Relaxed crystal structures

AgCuHgSnS4 (I-4), relaxed in r2SCAN+rVV10:
{"group": "I-4", "cell": {"a": 5.713, "c": 11.069}, "sites": [["Ag", "2a", 0, 0, 0], ["Cu", "2b", 0, 0, 0.5], ["Hg", "2c", 0, 0.5, 0.25], ["Sn", "2d", 0, 0.5, 0.75], ["S", "8g", 0.2204, 0.2423, 0.6171]]}

Ag2BeSnSe4 (I-42m), relaxed in r2SCAN+rVV10:
{"group": "I-42m", "cell": {"a": 5.52, "c": 12.643}, "sites": [["Ag", "4d", 0, 0.5, 0.25], ["Be", "2a", 0, 0, 0], ["Sn", "2b", 0, 0, 0.5], ["Se", "8i", 0.2254, 0.2254, 0.1116]]}

Ag2HgSnTe2S2 (C2), relaxed in r2SCAN+rVV10:
{"group": "C2", "cell": {"a": 8.663, "b": 11.93, "c": 5.998, "beta": 132.95}, "sites": [["Ag", "2a", 0, 0, 0], ["Sn", "2a", 0, 0.4798, 0], ["Ag", "2b", 0, 0.1766, 0.5], ["Hg", "2b", 0, 0.7317, 0.5], ["S", "4c", 0.2767, 0.0964, 0.0187], ["Te", "4c", 0.2646, 0.849, 0.4835]]}
